Relaxed structures from a DFT study of the aqueous equilibrium [Sn(C2H3N3)(H2O)3]²⁺ ⇌ [Sn(C2H3N3)(OH)(H2O)2]⁺ + H⁺; ligand, in any protonation state: 1,2,4-triazole

They can include metastable forms and fragments. Learned potentials proposed many of the starting structures.

A dissolved species (2 C, 11 H, 3 N, 4 O and 1 Sn atoms, charge +2, singlet), relaxed in B3LYP-D4 in a continuum of water:
21
pbc="F F F"
Sn -0.754 1.594 -0.408
C -0.304 -1.722 -0.209
N 0.641 -2.607 0.168
C 1.698 -1.879 0.622
N 1.421 -0.601 0.532
N 0.16 -0.508 0.01
H -1.276 -1.978 -0.622
H 2.623 -2.31 1
O -2.79 0.003 -0.574
O -1.205 1.246 1.996
O 1.44 2.074 0.555
O 0.534 0.95 -2.556
H 0.574 -3.625 0.118
H -3.55 0.496 -0.925
H -3.077 -0.312 0.299
H -0.4 1.134 2.531
H -1.671 2.001 2.394
H 1.831 1.17 0.673
H 2.026 2.548 -0.059
H 0.649 1.713 -3.146
H 1.433 0.613 -2.401

A dissolved species (2 C, 13 H, 3 N, 5 O and 1 Sn atoms, charge +2, singlet), relaxed in B3LYP-D4 in a continuum of water:
24
pbc="F F F"
Sn 0.52 0.068 1.311
C -1.092 1.01 -1.392
N -0.38 0.045 -0.806
C -0.306 -0.952 -1.741
N -0.933 -0.645 -2.856
N -1.419 0.593 -2.614
H -1.368 1.972 -0.97
H 0.215 -1.891 -1.573
O -1.489 -1.593 1.502
O 0.857 2.509 0.585
O 1.328 -2.319 0.555
O -1.677 1.329 1.686
O 2.606 0.356 -0.263
H -1.96 1.096 -3.319
H -1.515 -2.242 0.779
H -1.43 -2.127 2.311
H 1.733 2.522 0.162
H 0.93 3.113 1.342
H 2.298 -2.364 0.581
H 1.029 -2.989 1.191
H -1.626 1.935 2.443
H -2.342 0.665 1.937
H 3.432 0.128 0.194
H 2.588 -0.219 -1.045

A dissolved species (2 C, 9 H, 3 N, 3 O and 1 Sn atoms, charge +2, singlet), relaxed in B3LYP-D4 in a continuum of water:
18
pbc="F F F"
Sn -1.213 1.16 0.826
C 1.117 -0.87 -0.332
N 0.833 0.239 0.355
C 2.049 0.729 0.751
N 3.049 -0.02 0.341
N 2.439 -1.018 -0.336
H 0.41 -1.544 -0.811
H 2.171 1.637 1.339
O -1.299 -0.932 2.123
O -0.645 2.231 -1.315
O -1.964 -0.376 -0.728
H 2.98 -1.765 -0.776
H -1.079 -1.752 1.648
H -2.16 -1.099 2.543
H -1.354 2.782 -1.688
H -0.369 1.639 -2.037
H -2.383 0.008 -1.519
H -2.581 -1.047 -0.385

A dissolved species (2 C, 7 H, 3 N, 2 O and 1 Sn atoms, charge +2, singlet), relaxed in B3LYP-D4 in a continuum of water:
15
pbc="F F F"
Sn -0.331 -1.085 2.03
C -0.192 0.21 -2.105
N 0.794 -0.722 -2.228
C 0.949 -1.287 -1.016
N 0.09 -0.716 -0.191
N -0.631 0.226 -0.871
H -0.549 0.835 -2.921
H 1.66 -2.073 -0.768
O -1.994 0.336 1.426
O 0.981 0.782 2.28
H -1.794 0.672 0.512
H 1.078 1.108 3.193
H 1.316 -0.953 -3.076
H -2.149 1.106 2.002
H 0.772 1.561 1.732

A dissolved species (2 C, 9 H, 3 N, 3 O and 1 Sn atoms, charge +2, singlet), relaxed in B3LYP-D4 in a continuum of water:
18
pbc="F F F"
Sn -1.216 1.139 0.847
C 1.119 -0.895 -0.29
N 0.833 0.24 0.353
C 2.05 0.778 0.677
N 3.053 0.034 0.266
N 2.444 -1.011 -0.338
H 0.413 -1.609 -0.707
H 2.171 1.717 1.214
O -1.289 -0.978 2.107
O -0.655 2.249 -1.275
O -1.963 -0.381 -0.726
H 2.987 -1.767 -0.76
H -1.108 -1.795 1.61
H -2.137 -1.132 2.559
H -1.37 2.797 -1.64
H -0.367 1.675 -2.006
H -2.402 0.006 -1.505
H -2.563 -1.069 -0.386

A dissolved species with 12 outer waters (2 C, 35 H, 3 N, 16 O and 1 Sn atoms, charge +2, singlet), relaxed in B3LYP-D4 in a continuum of water:
57
pbc="F F F"
Sn -1.221 0.891 0.665
C -0.351 -2.285 0.164
N 0.734 -3.082 0.13
C 1.801 -2.276 0.374
N 1.399 -1.04 0.548
N 0.041 -1.05 0.414
H -1.377 -2.607 0.013
H 2.832 -2.621 0.416
O -2.901 -0.712 0.332
O -1.405 -0.041 2.952
O 1.447 1.638 0.823
O -1.085 0.69 -1.874
H 0.748 -4.115 -0.043
H -3.374 -0.607 -0.535
H -3.548 -0.722 1.083
H -0.796 -0.804 3.166
H -1.158 0.686 3.587
H 1.753 0.701 0.729
H 1.649 2.07 -0.042
H -0.996 1.618 -2.211
H -0.235 0.261 -2.144
O -3.587 -0.397 -2.245
H -4.212 0.299 -2.5
H -2.695 0.021 -2.299
O 2.573 -0.546 3.954
H 3.261 -0.778 3.312
H 2.373 0.405 3.781
O -0.521 3.165 -2.84
H -1.03 3.972 -2.672
H -0.457 3.067 -3.829
O 1.871 2.078 3.435
H 1.777 2.067 2.448
H 2.512 2.775 3.642
O 1.88 2.543 -1.719
H 2.604 3.127 -1.991
H 1.056 2.912 -2.124
O 0.697 -5.805 -0.316
H 1.161 -6.09 -1.12
H 1.102 -6.322 0.398
O -0.597 1.936 4.593
H 0.299 2.098 4.207
H -1.087 2.762 4.461
O -4.07 -0.754 2.758
H -3.16 -0.477 3.019
H -4.645 -0.019 3.022
O 0.307 -2.011 3.555
H 0.097 -2.417 4.409
H 1.15 -1.512 3.706
O 1.442 -0.003 -2.654
H 1.779 0.855 -2.301
H 1.961 -0.696 -2.218
O 1.185 0.344 -5.375
H 1.305 0.138 -4.417
H 0.692 -0.409 -5.735
O -0.204 2.702 -5.471
H 0.264 1.828 -5.48
H -1.039 2.547 -5.939

A dissolved species with 12 outer waters (2 C, 33 H, 3 N, 15 O and 1 Sn atoms, charge +2, singlet), relaxed in B3LYP-D4 in a continuum of water:
54
pbc="F F F"
Sn 0.311 1.177 1.226
C 3.219 0.259 -0.041
N 2.309 0.041 0.916
C 2.87 -0.929 1.702
N 4.053 -1.308 1.27
N 4.254 -0.547 0.17
H 3.15 0.971 -0.859
H 2.397 -1.341 2.59
O -0.055 -0.681 2.854
O 0.874 1.996 -0.973
O -0.71 -0.385 -0.075
H 5.132 -0.625 -0.393
H 0.076 -1.591 2.472
H -1.021 -0.61 3.062
H 0.098 2.538 -1.267
H 0.977 1.298 -1.676
H -1.151 -0.025 -0.9
H -1.363 -1.021 0.354
O 6.6 -0.809 -1.28
H 6.465 -0.947 -2.231
H 7.189 -0.039 -1.224
O 0.98 0.075 -2.9
H 1.191 -0.745 -2.41
H 0.002 0.083 -2.945
O -2.758 -0.371 3.039
H -2.985 0.377 2.434
H -3.341 -0.295 3.809
O -1.761 0.575 -2.312
H -1.78 1.558 -2.202
H -2.656 0.307 -2.571
O -3.279 1.521 1.112
H -2.82 2.364 1.256
H -2.885 1.166 0.299
O -2.339 -2.159 0.995
H -2.685 -1.688 1.785
H -3.115 -2.391 0.431
O 1.142 -2.205 -1.068
H 0.636 -2.876 -1.551
H 0.465 -1.589 -0.709
O 0.167 -3.125 1.673
H -0.759 -3.018 1.364
H 0.702 -2.976 0.872
O -1.423 3.22 -1.79
H -1.974 3.618 -1.099
H -1.381 3.883 -2.526
O -1.281 5.02 -3.826
H -0.376 5.338 -3.973
H -1.548 4.643 -4.679
O -4.48 -2.817 -0.595
H -4.948 -2.04 -0.941
H -4.224 -3.318 -1.386
O 1.666 0.227 4.857
H 1.033 -0.136 4.199
H 1.14 0.353 5.661

A dissolved species (2 C, 8 H, 3 N, 3 O and 1 Sn atoms, charge +1, singlet), relaxed in B3LYP-D4 in a continuum of water:
17
pbc="F F F"
Sn 1.333 -1.613 -0.016
C -1.617 1.516 -1.062
N -2.234 1.162 0.097
C -1.491 0.175 0.642
N -0.466 -0.058 -0.153
N -0.543 0.783 -1.228
H -1.977 2.292 -1.736
H -1.71 -0.332 1.578
O 2.545 -0.094 0.715
O 0.496 -1.502 2.349
O 1.672 -0.414 -2.211
H 0.895 0.201 -2.194
H 3.047 0.336 0.004
H 0.771 -2.275 2.87
H -3.092 1.561 0.483
H 1.522 -1.005 -2.967
H 0.849 -0.733 2.829

A dissolved species (2 C, 6 H, 3 N, 2 O and 1 Sn atoms, charge +1, singlet), relaxed in B3LYP-D4 in a continuum of water:
14
pbc="F F F"
Sn -0.875 -1.965 -0.185
C 1.064 0.329 -1.565
N 0.002 0.085 -0.738
C -0.401 1.291 -0.334
N 0.393 2.197 -0.899
N 1.328 1.613 -1.682
H 1.63 -0.454 -2.068
H -1.227 1.514 0.338
O -2.087 -0.854 1.06
O 0.863 -1.803 1.421
H 0.35 3.213 -0.798
H -2.793 -1.397 1.444
H 1.054 -2.631 1.895
H 0.7 -1.137 2.113

A dissolved species (2 C, 10 H, 3 N, 4 O and 1 Sn atoms, charge +1, singlet), relaxed in B3LYP-D4 in a continuum of water:
20
pbc="F F F"
Sn -1.299 0.619 0.223
C 2.693 -1.279 0.782
N 2.054 -2.448 0.506
C 0.76 -2.131 0.277
N 0.621 -0.828 0.405
N 1.837 -0.288 0.725
H 3.754 -1.201 1.012
H -0.025 -2.84 0.026
O -0.618 0.807 -1.732
O -2.172 -1.714 -0.701
O -2.215 3.193 -0.51
O 0.62 2.118 0.808
H 2.467 -3.381 0.479
H -1.073 1.537 -2.18
H -3.14 -1.743 -0.64
H -1.984 -1.76 -1.653
H -1.451 3.776 -0.645
H -2.695 3.593 0.232
H 0.512 2.513 1.688
H 1.354 1.457 0.896

A dissolved species (2 C, 8 H, 3 N, 3 O and 1 Sn atoms, charge +1, singlet), relaxed in B3LYP-D4 in a continuum of water:
17
pbc="F F F"
Sn 1.752 -0.129 -0.663
C -2.4 0.354 0.215
N -2.603 0.55 -1.111
C -1.37 0.434 -1.62
N -0.466 0.182 -0.664
N -1.129 0.129 0.525
H -3.191 0.375 0.965
H -1.105 0.528 -2.673
O 1.223 -0.256 1.575
O 1.593 2.28 -0.061
O 0.922 -2.502 -0.593
H 0.173 -2.653 0.009
H 2.428 2.651 0.271
H 0.215 -0.17 1.545
H 1.425 -1.117 1.982
H 1.6 -3.145 -0.323
H 0.932 2.49 0.621

A dissolved species with 12 outer waters (2 C, 32 H, 3 N, 15 O and 1 Sn atoms, charge +1, singlet), relaxed in B3LYP-D4 in a continuum of water:
53
pbc="F F F"
Sn 0.711 -2.266 0.555
C -3.545 -1.342 0.378
N -3.167 -0.131 0.868
C -1.831 -0.194 1.021
N -1.417 -1.388 0.639
N -2.497 -2.12 0.233
H -4.573 -1.612 0.144
H -1.205 0.611 1.396
O 1.322 -0.394 -0.152
O 0.765 -1.065 2.741
O -0.058 -2.4 -1.905
H -0.568 -3.241 -1.967
H 2.079 -0.429 -0.774
H 1.428 -1.515 3.323
H -3.778 0.701 1.091
H 0.797 -2.494 -2.395
H 1.104 -0.151 2.6
O -1.897 -4.364 -1.378
H -2.611 -4.517 -2.015
H -2.228 -3.645 -0.784
O -2.586 3.835 1.967
H -2.771 4.744 1.685
H -1.744 3.59 1.507
O 1.815 1.357 1.724
H 1.641 0.714 0.973
H 1.175 2.079 1.552
O -1.767 -0.347 -2.688
H -2.637 -0.564 -2.322
H -1.186 -1.101 -2.428
O -0.158 1.456 -1.354
H 0.361 0.74 -0.887
H -0.87 0.955 -1.815
O -4.607 2.109 1.424
H -5.142 2.04 2.229
H -3.899 2.773 1.635
O 1.833 1.891 -3.186
H 2.124 2.814 -3.134
H 1.073 1.821 -2.554
O 4.303 1.392 0.38
H 3.478 1.523 0.901
H 4.645 2.285 0.221
O -0.215 3.155 0.763
H 0.199 3.975 0.452
H -0.3 2.586 -0.047
O 2.591 -2.359 4.303
H 2.207 -2.729 5.114
H 2.955 -3.128 3.834
O 3.492 0.057 -1.951
H 3.867 0.515 -1.163
H 2.971 0.751 -2.424
O 2.443 -2.332 -2.996
H 3.003 -3.086 -2.758
H 2.874 -1.553 -2.576

A dissolved species with 12 outer waters (2 C, 30 H, 3 N, 14 O and 1 Sn atoms, charge +1, singlet), relaxed in B3LYP-D4 in a continuum of water:
50
pbc="F F F"
Sn -2.843 -3.177 -0.461
C -1.931 -1.055 -2.81
N -2.333 -1.201 -1.516
C -2.247 0.028 -0.992
N -1.82 0.86 -1.934
N -1.613 0.192 -3.092
H -1.877 -1.872 -3.527
H -2.478 0.315 0.03
O -3.498 -1.932 1.086
O -0.695 -2.876 0.288
H -1.575 1.889 -1.843
H -4.103 -2.399 1.685
H -0.404 -3.622 0.895
H -0.694 -2.081 0.885
O 2.525 0.656 3.016
H 3.345 0.651 2.499
H 1.8 0.767 2.346
O 1.344 2.418 -2.83
H 0.989 2.114 -3.7
H 2.192 2.885 -3.013
O 0.005 1.444 -5.035
H -0.613 0.949 -4.443
H 0.473 0.761 -5.539
O -0.031 -4.668 2.131
H 0.876 -5.008 2.1
H -0.048 -4.034 2.892
O 0.475 0.94 1.241
H 0.787 0.652 0.346
H -0.184 0.265 1.531
O -0.196 -2.7 4.035
H 0.695 -2.313 4.252
H -0.626 -2.875 4.886
O 3.747 3.74 -3.215
H 4.447 3.149 -3.536
H 3.705 4.446 -3.879
O 1.442 0.209 -1.205
H 0.902 -0.468 -1.641
H 1.418 0.991 -1.813
O -0.962 3.41 -1.704
H -0.826 3.492 -0.728
H -0.069 3.206 -2.073
O -0.566 3.446 1.022
H -0.222 2.523 1.145
H -1.404 3.47 1.508
O -1.237 -0.958 2.151
H -2.156 -1.239 1.896
H -0.963 -1.53 2.905
O 2.252 -1.646 4.451
H 2.355 -0.802 3.939
H 2.438 -1.409 5.372

A dissolved species with 12 outer waters (2 C, 34 H, 3 N, 16 O and 1 Sn atoms, charge +1, singlet), relaxed in B3LYP-D4 in a continuum of water:
56
pbc="F F F"
Sn -1.378 -0.115 0.528
C 1.237 -3.09 2.449
N 1.688 -3.382 1.201
C 1.012 -2.57 0.361
N 0.189 -1.82 1.066
N 0.326 -2.146 2.386
H 1.588 -3.577 3.356
H 1.142 -2.533 -0.72
O -0.274 0.211 -1.228
O -2.227 -2.131 -1.127
O -2.338 2.522 -0.147
O 0.399 1.21 1.436
H 2.417 -4.086 0.942
H -0.889 0.454 -1.949
H -3.195 -2.123 -1.162
H -1.938 -1.957 -2.058
H -1.771 2.987 -0.8
H -2.226 2.958 0.73
H 0.195 1.429 2.38
H 1.298 0.789 1.414
O 1.464 2.161 -1.402
H 1.577 2.537 -0.515
H 0.805 1.407 -1.271
O -1.371 -1.585 -3.734
H -1.573 -0.624 -3.718
H -0.402 -1.624 -3.636
O -0.816 3.407 -2.335
H 0.096 3.12 -2.088
H -0.729 4.299 -2.703
O -4.196 1.15 -1.577
H -3.657 1.705 -0.964
H -4.952 1.703 -1.825
O -1.214 -0.851 4.314
H -0.677 -1.342 3.635
H -2.138 -1.037 4.085
O -2.078 1.109 -3.369
H -2.896 1.11 -2.817
H -1.644 1.966 -3.167
O 3.439 0.241 -1.444
H 4.323 0.553 -1.69
H 2.844 1.026 -1.536
O -0.572 1.732 3.902
H -0.049 2.051 4.653
H -0.846 0.8 4.126
O -2.148 3.488 2.421
H -1.748 4.363 2.533
H -1.604 2.885 2.978
O 1.336 -1.373 -2.669
H 2.221 -0.993 -2.519
H 0.753 -0.813 -2.087
O 2.86 0.056 1.275
H 3.143 0.083 0.331
H 3.54 0.552 1.754
O 3.624 -5.222 0.452
H 4.52 -4.958 0.717
H 3.509 -6.108 0.832

A dissolved species with 12 outer waters (2 C, 34 H, 3 N, 16 O and 1 Sn atoms, charge +1, singlet), relaxed in B3LYP-D4 in a continuum of water:
56
pbc="F F F"
Sn -0.055 -1.352 0.338
C -4.062 0.425 0.7
N -3.438 1.368 1.452
C -2.137 1.016 1.482
N -1.979 -0.09 0.778
N -3.195 -0.469 0.283
H -5.129 0.425 0.482
H -1.352 1.557 2.005
O 1.047 0.434 0.28
O 0.252 -0.998 2.773
O -0.872 -0.668 -2.013
H -1.623 -1.282 -2.195
H 1.168 0.81 -0.615
H 1.058 -1.538 2.985
H -3.879 2.201 1.924
H -0.119 -0.892 -2.619
H 0.508 -0.056 2.921
O 2.49 -3.002 -1.68
H 2.933 -2.756 -0.83
H 1.735 -3.549 -1.414
O 1.642 1.54 -2.369
H 0.721 1.879 -2.346
H 1.59 0.643 -2.776
O 1.451 -1.047 -3.296
H 1.574 -1.326 -4.233
H 1.883 -1.734 -2.731
O 4.182 1.995 -1.388
H 4.78 1.703 -2.093
H 3.277 1.9 -1.767
O 0.912 1.689 2.625
H 1.015 1.382 1.684
H 1.806 1.924 2.917
O -5.853 2.647 4.972
H -6.039 1.695 4.941
H -5.308 2.761 5.767
O -3.169 -2.154 -1.944
H -3.284 -1.66 -1.092
H -3.026 -3.077 -1.686
O -1.125 2.051 -2.008
H -1.223 2.322 -1.082
H -1.156 1.065 -1.982
O 3.737 -2.334 0.687
H 3.842 -1.339 0.683
H 4.636 -2.696 0.712
O 3.697 0.321 0.8
H 4.025 0.858 0.044
H 2.71 0.349 0.681
O 1.745 -1.744 -5.956
H 2.672 -1.874 -6.213
H 1.313 -2.584 -6.179
O -4.537 3.517 2.721
H -5.03 3.218 3.525
H -5.184 4.006 2.19
O 2.413 -2.6 3.104
H 3.039 -2.335 3.794
H 2.922 -2.541 2.258
